Relaxed structures from a DFT study of a single Al adatom at an A step (with a square microfacet), with Co in every second site of its edge, of Al(111)

They can include metastable forms and reference structures, such as a clean host or a free molecule. Learned potentials proposed many of the starting structures, and made any amorphous part.

A clean slab (Al78Co2, net moment 2.4 μB), relaxed in r2SCAN+rVV10 with the first 40 atoms held:
80
Lattice="11.284 0 0 0 11.6313 0 0 0 24.7" pbc="T T F"
Al 0 1.368 2
Al 2.821 1.368 2
Al 5.642 1.368 2
Al 8.463 1.368 2
Al 1.411 10.605 2.484
Al 4.231 10.605 2.484
Al 7.053 10.605 2.484
Al 9.874 10.605 2.484
Al 0 8.21 2.968
Al 2.821 8.21 2.968
Al 5.642 8.21 2.968
Al 8.463 8.21 2.968
Al 1.411 5.816 3.451
Al 4.231 5.816 3.451
Al 7.053 5.816 3.451
Al 9.874 5.816 3.451
Al 0 3.421 3.935
Al 2.821 3.421 3.935
Al 5.642 3.421 3.935
Al 8.463 3.421 3.935
Al 1.411 1.026 4.419
Al 4.231 1.026 4.419
Al 7.053 1.026 4.419
Al 9.874 1.026 4.419
Al 0 10.263 4.903
Al 2.821 10.263 4.903
Al 5.642 10.263 4.903
Al 8.463 10.263 4.903
Al 1.411 7.868 5.387
Al 4.231 7.868 5.387
Al 7.053 7.868 5.387
Al 9.874 7.868 5.387
Al 0 5.473 5.87
Al 2.821 5.473 5.87
Al 5.642 5.473 5.87
Al 8.463 5.473 5.87
Al 1.411 3.079 6.354
Al 4.231 3.079 6.354
Al 7.053 3.079 6.354
Al 9.874 3.079 6.354
Al 2.823 0.652 6.882
Al 5.64 0.652 6.882
Al 8.465 0.652 6.882
Al 11.282 0.652 6.882
Al 1.411 9.902 7.316
Al 4.231 9.922 7.327
Al 7.053 9.902 7.316
Al 9.874 9.922 7.327
Al 0 7.519 7.791
Al 2.821 7.519 7.791
Al 5.642 7.519 7.791
Al 8.463 7.519 7.791
Al 1.411 5.136 8.262
Al 4.231 5.085 8.288
Al 7.053 5.136 8.262
Al 9.874 5.085 8.288
Al 0.029 2.706 8.714
Al 2.792 2.706 8.714
Al 5.671 2.706 8.714
Al 8.434 2.706 8.714
Al 1.411 0.268 9.382
Al 7.053 0.268 9.382
Al 4.231 0.421 9.534
Al 9.874 0.421 9.534
Al 2.832 9.567 9.777
Al 5.631 9.567 9.777
Al 8.474 9.567 9.777
Al 11.273 9.567 9.777
Al 1.411 7.167 10.234
Al 4.231 7.196 10.207
Al 7.053 7.167 10.234
Al 9.874 7.196 10.207
Co 4.231 2.821 10.616
Co 9.874 2.821 10.616
Al 2.824 4.803 10.703
Al 5.639 4.803 10.703
Al 8.466 4.803 10.703
Al 11.281 4.803 10.703
Al 1.411 2.429 11.043
Al 7.053 2.429 11.043

A clean slab (Al78Co2), relaxed in PBEsol with the first 40 atoms held:
80
Lattice="11.3542 0 0 0 11.7036 0 0 0 24.8536" pbc="T T F"
Al 0 1.377 2.012
Al 2.839 1.377 2.012
Al 5.677 1.377 2.012
Al 8.516 1.377 2.012
Al 1.419 10.671 2.499
Al 4.258 10.671 2.499
Al 7.096 10.671 2.499
Al 9.935 10.671 2.499
Al 0 8.261 2.986
Al 2.839 8.261 2.986
Al 5.677 8.261 2.986
Al 8.516 8.261 2.986
Al 1.419 5.852 3.473
Al 4.258 5.852 3.473
Al 7.096 5.852 3.473
Al 9.935 5.852 3.473
Al 0 3.442 3.96
Al 2.839 3.442 3.96
Al 5.677 3.442 3.96
Al 8.516 3.442 3.96
Al 1.419 1.033 4.447
Al 4.258 1.033 4.447
Al 7.096 1.033 4.447
Al 9.935 1.033 4.447
Al 0 10.327 4.933
Al 2.839 10.327 4.933
Al 5.677 10.327 4.933
Al 8.516 10.327 4.933
Al 1.419 7.917 5.42
Al 4.258 7.917 5.42
Al 7.096 7.917 5.42
Al 9.935 7.917 5.42
Al 0 5.508 5.907
Al 2.839 5.508 5.907
Al 5.677 5.508 5.907
Al 8.516 5.508 5.907
Al 1.419 3.098 6.394
Al 4.258 3.098 6.394
Al 7.096 3.098 6.394
Al 9.935 3.098 6.394
Al 2.852 0.638 6.919
Al 5.664 0.638 6.919
Al 8.529 0.638 6.919
Al 11.341 0.638 6.919
Al 1.419 9.95 7.358
Al 4.258 9.978 7.372
Al 7.096 9.95 7.358
Al 9.935 9.978 7.372
Al 2.841 7.551 7.824
Al 5.674 7.551 7.824
Al 8.518 7.551 7.824
Al 11.351 7.551 7.824
Al 1.419 5.15 8.3
Al 4.258 5.09 8.337
Al 7.096 5.15 8.3
Al 9.935 5.09 8.337
Al 0.025 2.693 8.756
Al 2.813 2.693 8.756
Al 5.702 2.693 8.756
Al 8.49 2.693 8.756
Al 1.419 0.235 9.402
Al 7.096 0.235 9.402
Al 4.258 0.475 9.802
Al 9.935 0.475 9.802
Al 2.856 9.613 9.825
Al 5.66 9.613 9.825
Al 8.533 9.613 9.825
Al 11.337 9.613 9.825
Al 4.258 7.197 10.25
Al 9.935 7.197 10.25
Al 1.419 7.171 10.279
Al 7.096 7.171 10.279
Co 4.258 2.836 10.582
Co 9.935 2.836 10.582
Al 2.84 4.768 10.749
Al 5.675 4.768 10.749
Al 8.518 4.768 10.749
Al 11.352 4.768 10.749
Al 1.419 2.369 11.092
Al 7.096 2.369 11.092

A clean slab (Al78Co2), relaxed in PBEsol with the first 40 atoms held:
80
Lattice="11.3542 0 0 0 11.7036 0 0 0 24.8536" pbc="T T F"
Al 0 1.377 2.012
Al 2.839 1.377 2.012
Al 5.677 1.377 2.012
Al 8.516 1.377 2.012
Al 1.419 10.671 2.499
Al 4.258 10.671 2.499
Al 7.096 10.671 2.499
Al 9.935 10.671 2.499
Al 0 8.261 2.986
Al 2.839 8.261 2.986
Al 5.677 8.261 2.986
Al 8.516 8.261 2.986
Al 1.419 5.852 3.473
Al 4.258 5.852 3.473
Al 7.096 5.852 3.473
Al 9.935 5.852 3.473
Al 0 3.442 3.96
Al 2.839 3.442 3.96
Al 5.677 3.442 3.96
Al 8.516 3.442 3.96
Al 1.419 1.033 4.447
Al 4.258 1.033 4.447
Al 7.096 1.033 4.447
Al 9.935 1.033 4.447
Al 0 10.327 4.933
Al 2.839 10.327 4.933
Al 5.677 10.327 4.933
Al 8.516 10.327 4.933
Al 1.419 7.917 5.42
Al 4.258 7.917 5.42
Al 7.096 7.917 5.42
Al 9.935 7.917 5.42
Al 0 5.508 5.907
Al 2.839 5.508 5.907
Al 5.677 5.508 5.907
Al 8.516 5.508 5.907
Al 1.419 3.098 6.394
Al 4.258 3.098 6.394
Al 7.096 3.098 6.394
Al 9.935 3.098 6.394
Al 2.843 0.638 6.928
Al 5.658 0.633 6.91
Al 8.537 0.61 6.885
Al 11.34 0.683 6.955
Al 1.407 9.958 7.364
Al 4.242 9.984 7.375
Al 7.098 9.953 7.362
Al 9.943 9.982 7.367
Al 8.54 7.53 7.842
Al 11.342 7.517 7.845
Al 2.828 7.556 7.826
Al 5.671 7.585 7.816
Al 1.435 5.135 8.315
Al 4.271 5.146 8.315
Al 7.084 5.203 8.297
Al 9.944 4.962 8.481
Al 8.423 2.657 8.615
Al 5.72 2.721 8.706
Al 2.908 2.756 8.717
Al 0.164 2.631 8.981
Al 1.38 0.217 9.437
Al 7.049 0.255 9.388
Al 4.257 0.492 9.837
Al 2.843 9.618 9.837
Al 11.314 9.635 9.824
Al 5.624 9.653 9.837
Al 8.533 9.674 9.808
Al 9.825 0.6 9.883
Al 4.245 7.223 10.248
Al 1.409 7.149 10.29
Al 7.084 7.281 10.266
Al 9.957 7.256 10.279
Co 9.701 3.085 10.416
Co 4.391 2.854 10.59
Al 2.894 4.758 10.744
Al 5.689 4.867 10.745
Al 0.077 4.697 10.861
Al 8.467 5.003 10.87
Al 7.197 2.502 11.014
Al 2.187 2.098 11.191

A clean slab (Al78Co2), relaxed in RPBE with the first 40 atoms held:
80
Lattice="11.4993 0 0 0 11.8532 0 0 0 25.1713" pbc="T T F"
Al 0 1.395 2.038
Al 2.875 1.395 2.038
Al 5.75 1.395 2.038
Al 8.625 1.395 2.038
Al 1.437 10.807 2.531
Al 4.312 10.807 2.531
Al 7.187 10.807 2.531
Al 10.062 10.807 2.531
Al 0 8.367 3.024
Al 2.875 8.367 3.024
Al 5.75 8.367 3.024
Al 8.625 8.367 3.024
Al 1.437 5.927 3.517
Al 4.312 5.927 3.517
Al 7.187 5.927 3.517
Al 10.062 5.927 3.517
Al 0 3.486 4.01
Al 2.875 3.486 4.01
Al 5.75 3.486 4.01
Al 8.625 3.486 4.01
Al 1.437 1.046 4.503
Al 4.312 1.046 4.503
Al 7.187 1.046 4.503
Al 10.062 1.046 4.503
Al 0 10.459 4.996
Al 2.875 10.459 4.996
Al 5.75 10.459 4.996
Al 8.625 10.459 4.996
Al 1.437 8.018 5.489
Al 4.312 8.018 5.489
Al 7.187 8.018 5.489
Al 10.062 8.018 5.489
Al 0 5.578 5.982
Al 2.875 5.578 5.982
Al 5.75 5.578 5.982
Al 8.625 5.578 5.982
Al 1.437 3.138 6.475
Al 4.312 3.138 6.475
Al 7.187 3.138 6.475
Al 10.062 3.138 6.475
Al 2.886 0.646 7.007
Al 5.738 0.646 7.007
Al 8.636 0.646 7.007
Al 11.488 0.646 7.007
Al 1.437 10.077 7.445
Al 7.187 10.077 7.445
Al 4.312 10.101 7.457
Al 10.062 10.101 7.457
Al 2.876 7.642 7.916
Al 5.748 7.642 7.916
Al 8.626 7.642 7.916
Al 11.498 7.642 7.916
Al 1.437 5.205 8.403
Al 4.312 5.158 8.426
Al 7.187 5.205 8.403
Al 10.062 5.158 8.426
Al 0.024 2.722 8.874
Al 2.851 2.722 8.874
Al 5.774 2.722 8.874
Al 8.601 2.722 8.874
Al 1.437 0.229 9.533
Al 7.187 0.229 9.533
Al 4.312 0.445 9.87
Al 10.062 0.445 9.87
Al 2.89 9.717 9.938
Al 5.734 9.717 9.938
Al 8.64 9.717 9.938
Al 11.484 9.717 9.938
Al 1.437 7.246 10.402
Al 7.187 7.246 10.402
Al 4.312 7.271 10.368
Al 10.062 7.271 10.368
Co 4.312 2.833 10.747
Co 10.062 2.833 10.747
Al 2.878 4.814 10.876
Al 5.746 4.814 10.876
Al 8.628 4.814 10.876
Al 11.496 4.814 10.876
Al 1.437 2.385 11.251
Al 7.187 2.385 11.251

A clean slab (Al78Co2), relaxed in RPBE with the first 40 atoms held:
80
Lattice="11.4993 0 0 0 11.8532 0 0 0 25.1713" pbc="T T F"
Al 0 1.395 2.038
Al 2.875 1.395 2.038
Al 5.75 1.395 2.038
Al 8.625 1.395 2.038
Al 1.437 10.807 2.531
Al 4.312 10.807 2.531
Al 7.187 10.807 2.531
Al 10.062 10.807 2.531
Al 0 8.367 3.024
Al 2.875 8.367 3.024
Al 5.75 8.367 3.024
Al 8.625 8.367 3.024
Al 1.437 5.927 3.517
Al 4.312 5.927 3.517
Al 7.187 5.927 3.517
Al 10.062 5.927 3.517
Al 0 3.486 4.01
Al 2.875 3.486 4.01
Al 5.75 3.486 4.01
Al 8.625 3.486 4.01
Al 1.437 1.046 4.503
Al 4.312 1.046 4.503
Al 7.187 1.046 4.503
Al 10.062 1.046 4.503
Al 0 10.459 4.996
Al 2.875 10.459 4.996
Al 5.75 10.459 4.996
Al 8.625 10.459 4.996
Al 1.437 8.018 5.489
Al 4.312 8.018 5.489
Al 7.187 8.018 5.489
Al 10.062 8.018 5.489
Al 0 5.578 5.982
Al 2.875 5.578 5.982
Al 5.75 5.578 5.982
Al 8.625 5.578 5.982
Al 1.437 3.138 6.475
Al 4.312 3.138 6.475
Al 7.187 3.138 6.475
Al 10.062 3.138 6.475
Al 2.879 0.64 7.01
Al 5.727 0.641 6.995
Al 8.638 0.638 6.993
Al 11.485 0.681 7.03
Al 1.426 10.079 7.45
Al 7.182 10.076 7.442
Al 4.295 10.102 7.46
Al 10.062 10.11 7.456
Al 2.864 7.634 7.92
Al 8.639 7.639 7.918
Al 11.496 7.63 7.922
Al 5.744 7.664 7.912
Al 1.43 5.176 8.421
Al 4.32 5.189 8.416
Al 7.186 5.243 8.388
Al 10.081 5.114 8.463
Al 5.794 2.73 8.837
Al 8.575 2.74 8.8
Al 2.916 2.77 8.824
Al 0.085 2.65 9.068
Al 1.383 0.199 9.543
Al 7.139 0.236 9.503
Al 4.279 0.475 9.949
Al 9.965 0.459 9.878
Al 2.867 9.711 9.942
Al 5.698 9.743 9.943
Al 8.621 9.732 9.929
Al 11.456 9.71 9.947
Al 1.424 7.208 10.413
Al 4.303 7.29 10.368
Al 7.18 7.305 10.391
Al 10.078 7.266 10.372
Co 4.398 2.864 10.742
Co 9.834 2.867 10.73
Al 0.017 4.695 10.936
Al 2.905 4.817 10.876
Al 5.763 4.886 10.867
Al 8.603 4.914 10.886
Al 7.23 2.449 11.209
Al 2.097 2.144 11.318
